Relaxed crystal structures

CaAl (Cmcm), relaxed in r2SCAN:
{"group": "Cmcm", "cell": {"a": 4.095, "b": 11.877, "c": 4.519}, "sites": [["Ca", "4c", 0, 0.1498, 0.25], ["Al", "4c", 0, 0.4368, 0.25]]}

GaAl (P4/mmm), relaxed in r2SCAN:
{"group": "P4/mmm", "cell": {"a": 2.918, "c": 3.884}, "sites": [["Ga", "1a", 0, 0, 0], ["Al", "1d", 0.5, 0.5, 0.5]]}

ZnAl (P4/mmm), relaxed in r2SCAN:
{"group": "P4/mmm", "cell": {"a": 2.796, "c": 3.914}, "sites": [["Zn", "1a", 0, 0, 0], ["Al", "1d", 0.5, 0.5, 0.5]]}

ZnAl (P63/mmc), relaxed in r2SCAN:
{"group": "P6_3/mmc", "cell": {"a": 2.818, "c": 8.828}, "sites": [["Al", "2a", 0, 0, 0], ["Zn", "2c", "1/3", "2/3", 0.25]]}

ZnAl (P-6m2), relaxed in PBEsol:
{"group": "P-6m2", "cell": {"a": 2.808, "c": 13.503}, "sites": [["Zn", "1a", 0, 0, 0], ["Al", "2h", "1/3", "2/3", 0.1655], ["Zn", "2i", "2/3", "1/3", 0.3322], ["Al", "1b", 0, 0, 0.5]]}

ZnAl (P63/mmc), relaxed in PBEsol:
{"group": "P6_3/mmc", "cell": {"a": 2.816, "c": 17.748}, "sites": [["Zn", "2a", 0, 0, 0], ["Al", "4f", "1/3", "2/3", 0.125], ["Zn", "2d", "1/3", "2/3", 0.75]]}

ZnAl (P63/mmc), relaxed in r2SCAN:
{"group": "P6_3/mmc", "cell": {"a": 2.838, "c": 17.458}, "sites": [["Zn", "2a", 0, 0, 0], ["Al", "4f", "1/3", "2/3", 0.1251], ["Zn", "2d", "1/3", "2/3", 0.75]]}

ZnAl (R-3m), relaxed in r2SCAN:
{"group": "R-3m", "cell": {"a": 2.756, "c": 55.241}, "sites": [["Zn", "6c", 0, 0, 0.1466], ["Zn", "6c", 0, 0, 0.2268], ["Al", "6c", 0, 0, 0.0647], ["Al", "6c", 0, 0, 0.3549]]}
